Relaxed structures: amorphous Si50Al36Ca14 oxynitride with 50% N

A learned potential made each cell by melting and quenching, and DFT then relaxed it at 0 K.

A cell of the glass, with its volume free (Al16Ca6N28O28Si20), relaxed in r2SCAN+rVV10:
98
Lattice="10.5086 0 0 0 10.5086 0 0 0 10.5086" pbc="T T T"
Al 5.786 3.491 0.076
O 4.139 9.756 0.115
Si 9.332 0.135 0.162
Si 3.973 0.88 0.17
Al 6.929 6.387 0.162
O 5.339 7.149 0.249
O 0.978 8.65 0.224
N 5.36 1.765 0.588
Si 6.756 0.921 1.147
O 2.622 1.235 1.132
N 6.379 4.899 1.282
Si 9.544 6.477 1.307
O 8.023 7.369 1.264
Al 4.98 8.806 1.302
O 3.278 5.198 1.399
N 6.621 9.661 1.4
N 9.511 9.742 1.664
Si 0.508 8.753 1.787
O 8.971 5.04 2.026
Al 4.833 5.844 2.032
Si 8.022 8.952 2.082
N 10.343 7.323 2.504
O 4.339 7.562 2.501
O 4.437 10.191 2.589
Al 2.74 0.281 2.699
Si 7.351 4.896 2.705
N 1.87 9.157 2.736
N 6.974 1.38 2.776
N 9.702 2.33 3.191
Al 10.123 4.108 3.191
Al 2.698 4.946 3.171
Al 6.111 10.365 3.337
N 1.406 3.798 3.392
Si 2.946 8.008 3.481
O 4.477 4.884 3.587
Si 8.134 2.189 3.717
O 7.012 6.196 3.651
O 7.514 9.086 3.661
N 7.401 3.775 3.948
N 2.247 6.544 3.881
O 2.1 1.05 4.148
Al 0.8 2.242 4.133
Al 0.446 6.654 4.134
Ca 5.301 2.805 4.608
N 9.76 5.298 4.682
O 5.305 0.517 4.807
N 3.594 8.686 4.888
Al 7.876 5.379 5.154
O 8.011 1.549 5.258
Ca 5.006 6.731 5.359
O 0.285 7.733 5.539
Si 4.505 9.86 5.583
Ca 1.521 9.76 5.679
O 10.048 0.091 5.808
Ca 8.485 9 5.769
N 0.025 2.774 5.891
Si 9.363 1.502 6.236
Si 9.968 4.397 6.189
O 7.222 6.791 6.21
O 5.786 9.056 6.271
N 8.326 4.441 6.743
O 3.552 0.067 6.761
Si 0.261 7.023 7.045
N 4.374 2.71 7.061
Ca 2.04 3.444 7.156
N 0.543 5.317 7.275
O 4.871 5.395 7.375
N 9.318 7.466 7.724
Si 4.243 1.176 7.84
N 8.765 1.427 7.833
Si 7.744 7.012 7.789
Si 5.769 9.173 7.929
O 1.156 8.033 7.988
Si 5.046 3.89 8.081
N 5.709 0.334 8.262
O 0.868 2.05 8.343
O 4.605 8.077 8.286
Si 7.927 4.283 8.395
O 7.127 8.451 8.36
Al 7.176 1.371 8.758
N 6.567 3.238 8.781
Si 9.851 2.165 8.902
N 7.238 5.853 8.948
Al 4.664 6.409 8.98
N 3.238 1.288 9.209
N 9.306 3.737 9.247
Al 0.185 4.936 9.32
Al 10.281 8.071 9.346
Ca 2.69 8.735 9.323
O 9.424 9.578 9.486
O 2.951 6.412 9.553
N 4.462 4.395 9.665
Al 1.702 2.059 9.999
N 1.646 3.959 9.968
Si 2.939 4.943 10.299
N 10.076 6.393 10.26
O 10.46 1.366 10.381
N 7.921 1.09 10.464

A cell of the glass, with its volume free (Al15Ca6N29O29Si22), relaxed in r2SCAN+rVV10:
101
Lattice="10.6909 0 0 0 10.6909 0 0 0 10.6909" pbc="T T T"
O 8.813 8.494 0.149
O 8.754 2.794 0.201
Si 6.6 5.651 0.207
Al 3.393 2.616 0.311
Si 7.619 9.672 0.388
O 8.379 0.444 0.552
O 8.246 5.603 0.606
N 1.665 3.209 0.654
Si 4.54 6.763 0.685
Ca 1.58 7.561 0.953
N 5.427 5.5 1.411
Ca 4.233 9.967 1.4
N 0.329 0.905 1.478
O 3.753 7.877 1.51
N 4.618 2.849 1.605
O 6.596 9.544 1.604
Al 9.128 1.775 1.758
Si 1.017 2.484 2.033
Ca 9.141 7.013 2.134
O 0.062 8.531 2.368
Si 4.854 4.326 2.485
N 10.216 3.133 2.573
Al 5.652 1.956 2.711
Al 0.568 10.137 2.741
N 7.577 1.614 2.908
O 2.365 10.231 2.9
O 7.409 6.244 3.151
O 4.647 0.631 3.426
N 2.102 2.203 3.365
N 3.6 4.996 3.38
N 5.958 3.598 3.71
Si 2.974 0.761 3.825
Ca 6.774 10.115 3.847
Si 10.117 3.979 4.02
Si 7.456 2.861 4.061
O 10.448 0.245 4.176
Al 2.834 3.636 4.336
N 0.045 5.568 4.287
O 8.545 3.954 4.439
Si 6.931 6.508 4.618
N 6.271 8.099 4.803
Al 3.687 5.906 4.974
Al 0.741 1.478 5.155
N 2.402 0.706 5.431
O 4.146 2.87 5.363
N 0.289 3.235 5.352
Al 10.135 6.922 5.356
O 3.636 7.568 5.502
O 6.871 2.364 5.561
Si 5.606 3.568 5.59
N 5.633 5.442 5.618
O 10.591 8.533 5.583
N 8.305 6.738 5.663
Al 9.858 10.056 5.654
Si 0.804 4.83 5.766
N 2.46 4.806 5.81
Si 4.989 8.344 5.864
O 8.095 9.917 5.985
O 4.764 9.932 6.089
Al 7.552 8.266 6.405
O 10.533 0.734 6.625
Al 3.155 10.435 6.713
N 10.571 5.785 6.961
Ca 6.448 0.822 7.292
Ca 3.051 2.896 7.33
Si 5.751 6.031 7.305
Al 8.72 5.99 7.313
N 5.842 7.806 7.344
O 5.576 3.293 7.393
O 7.167 5.425 7.755
O 4.001 0.831 7.959
O 4.36 5.702 8.082
O 8.541 7.652 8.063
Si 10.169 0.743 8.236
N 2.303 9.686 8.189
O 8.656 1.359 8.339
Si 0.48 5.786 8.628
N 10.121 9.736 8.58
N 1.781 4.646 8.751
Si 0.962 8.939 8.967
Si 5.712 3.296 9.07
Al 5.827 8.472 9.133
Si 3.356 5.06 9.237
Si 8.812 8.82 9.158
Si 3.428 10.574 9.195
N 0.528 1.559 9.302
N 0.701 7.312 9.301
N 7.275 9.662 9.349
O 6.263 1.783 9.43
N 9.979 4.661 9.403
N 4.096 3.552 9.546
O 4.561 9.535 9.74
Al 0.727 3.415 9.776
Al 7.918 1.511 9.905
N 6.865 4.275 9.89
Si 8.577 4.327 10.267
N 5.89 7.099 10.315
O 3.277 6.132 10.473
O 1.149 9.633 10.516
N 2.937 0.801 10.572
Si 1.191 0.634 10.659

A cell of the glass, with its volume free (Al16Ca6N28O28Si20), relaxed in r2SCAN+rVV10:
98
Lattice="10.4233 0 0 0 10.4233 0 0 0 10.4233" pbc="T T T"
N 10.332 0.301 0.186
Si 8.644 0.224 0.301
N 1.694 6.854 0.343
Ca 6.372 8.052 0.372
O 4.373 6.175 0.562
O 1.748 1.949 0.693
O 7.57 1.379 0.844
Si 8.09 5.63 0.778
Al 2.098 3.634 0.904
Si 3.254 7.33 0.909
N 8.386 3.927 1.004
Si 6.929 2.923 1.107
O 8.302 9.214 1.069
N 9.315 6.684 1.378
Ca 3.985 0.136 1.461
O 6.692 6.031 1.486
Al 5.263 4.922 1.609
O 0.707 4.454 1.691
Al 0.701 0.84 1.785
Al 0.608 6.207 1.771
O 3.409 3.609 2.044
O 5.553 9.077 2.08
Al 9.652 3.549 2.244
O 2.015 10.221 2.237
Al 8.966 8.201 2.409
N 5.925 3.203 2.481
N 3.117 7.819 2.518
N 10.184 1.934 2.872
O 10.19 9.286 3.039
Si 4.403 2.912 3.124
O 4.633 5.552 3.148
O 0.808 7.015 3.336
Al 1.537 8.872 3.286
O 7.681 8.248 3.546
Si 6.214 8.933 3.533
Si 3.892 6.855 3.628
N 4.043 1.314 3.666
O 9.214 4.115 3.955
O 7.174 5.549 4.4
O 5.266 7.641 4.358
N 6.363 10.315 4.379
Ca 8.682 0.006 4.481
Al 10.358 2.709 4.487
O 1.229 4.442 4.542
O 3.879 3.609 4.713
Si 2.853 0.786 4.919
Al 0.981 6.294 4.919
O 2.911 6.493 4.914
Si 5.4 1.071 4.953
N 2.094 9.676 4.961
Si 8.55 5.064 5.134
Si 2.332 3.596 5.321
Si 6.14 6.44 5.283
N 1.637 2.039 5.414
N 6.311 2.446 5.476
N 9.3 1.982 5.825
N 9.768 5.991 5.803
N 4.11 0.896 6.108
Al 5.174 3.768 6.067
O 7.122 7.291 6.156
N 5.094 5.582 6.275
Si 7.781 2.573 6.363
O 7.998 4.228 6.476
N 1.223 7.504 6.477
Al 3.336 6.069 6.61
Si 1.713 9.126 6.568
O 2.535 4.351 6.781
N 7.711 9.973 6.806
Al 0.349 1.555 6.873
Si 10.217 6.879 7.178
N 0.355 10.138 7.226
Al 7.209 8.258 7.494
N 3.173 9.303 7.647
Si 9.196 9.661 7.711
Si 3.875 0.5 7.766
O 4.682 3.415 7.801
N 9.11 7.962 7.918
N 7.431 2.227 8.018
Si 7.079 0.531 8.093
Al 2.919 3.283 8.302
O 0.176 2.405 8.412
N 3.242 6.616 8.375
N 2.667 1.477 8.483
O 0.402 5.995 8.528
O 5.645 7.989 8.48
N 5.409 0.625 8.601
Si 3.946 8.161 8.626
Ca 9 3.977 8.822
Al 5.767 2.482 8.887
Ca 5.524 5.47 8.918
N 8.227 10.207 9.138
Si 1.921 5.907 9.307
Al 1.087 1.366 9.55
O 7.8 5.9 9.593
N 2.323 4.316 9.652
Ca 10.1 8.158 10.076
N 5.867 3.55 10.328
O 3.816 8.555 10.274

A cell of the glass, with its volume free (Al15Ca6N29O29Si22), relaxed in r2SCAN+rVV10:
101
Lattice="10.5859 0 0 0 10.5859 0 0 0 10.5859" pbc="T T T"
Ca 0.691 4.962 0.001
N 10.108 9.577 0.426
O 2.135 8.667 0.498
N 7.5 0.274 0.633
Si 1.159 1.741 0.662
Al 5.82 3.023 0.744
O 4.985 1.382 0.789
O 1.905 3.15 0.775
O 3.297 6.393 0.815
Si 4.785 5.78 1.044
O 10.237 1.919 1.237
Si 0.634 8.561 1.197
N 5.484 9.096 1.174
Si 9.092 6.746 1.323
Si 6.005 0.199 1.392
N 0.178 6.977 1.412
O 2.148 0.707 1.531
O 7.414 3.032 1.524
Al 8.703 9.813 1.641
O 8.984 5.11 1.713
N 4.835 4.255 1.755
N 8.005 7.948 2.017
O 5.357 6.713 2.35
Si 6.34 8.066 2.275
Ca 3.286 2.592 2.511
Si 8.162 3.992 2.616
Ca 2.97 7.782 2.732
O 0.986 9.202 2.708
O 5.96 0.591 3.016
Al 9.952 1.524 2.999
O 9.031 0.081 3.091
Si 1.894 10.545 3.06
Al 5.357 4.967 3.509
N 7.13 4.827 3.641
N 3.314 9.931 3.602
N 9.08 3.009 3.703
N 1.097 1.304 3.781
O 5.947 8.625 3.887
Al 4.959 10.201 4.104
O 4.496 3.539 4.346
O 2.097 6.379 4.538
Ca 6.662 2.148 4.732
O 9.77 6.593 4.675
Al 8.207 5.663 4.811
N 4.848 6.31 4.804
Si 5.892 7.571 5.253
Si 9.322 3.102 5.424
Si 0.676 6.631 5.365
O 7.489 7.189 5.394
Si 1.235 1.628 5.486
Si 3.398 6.102 5.613
O 5.174 0.418 5.68
N 2.926 1.888 5.898
N 0.354 3.018 5.882
Si 3.965 3.275 5.905
O 8.517 1.755 6.026
N 8.555 4.463 6.102
Al 9.126 7.959 6.085
N 0.521 8.148 6.119
N 0.521 0.363 6.396
N 3.211 4.679 6.464
O 8.362 9.545 6.475
N 5.486 8.489 6.593
Si 3.797 0.631 6.65
O 5.375 2.9 6.691
O 0.697 5.641 6.666
O 3.182 7.203 6.768
Al 9.341 0.478 6.931
Si 1.249 9.532 6.912
N 2.974 9.747 6.858
Al 6.784 9.519 7.345
Si 3.983 8.46 7.416
Al 0.498 3.942 7.452
Si 8.677 5.083 7.682
N 9.232 6.907 7.697
Al 0.528 7.196 7.965
O 6.683 0.515 8.231
O 4.193 1.086 8.196
Si 2.817 5.002 8.188
Al 5.684 2.062 8.252
N 7.159 5.703 8.265
O 1.902 3.699 8.49
N 0.793 9.056 8.519
N 9.697 4.152 8.655
N 9.294 0.455 8.79
O 4.325 5.016 8.765
N 1.865 6.286 8.925
Si 8.017 7.1 8.917
N 7.174 8.607 9.015
N 4.118 8.405 9.112
Si 5.916 5.011 9.19
N 6.202 3.316 9.541
Si 0.022 10.23 9.506
Al 7.782 10.339 9.527
O 1.16 0.904 9.826
Al 2.789 7.422 10
Ca 8.667 2.557 10.103
Al 5.665 8.102 10.062
Ca 3.31 10.53 10.056
O 8.747 6.715 10.303
N 5.849 6.24 10.425
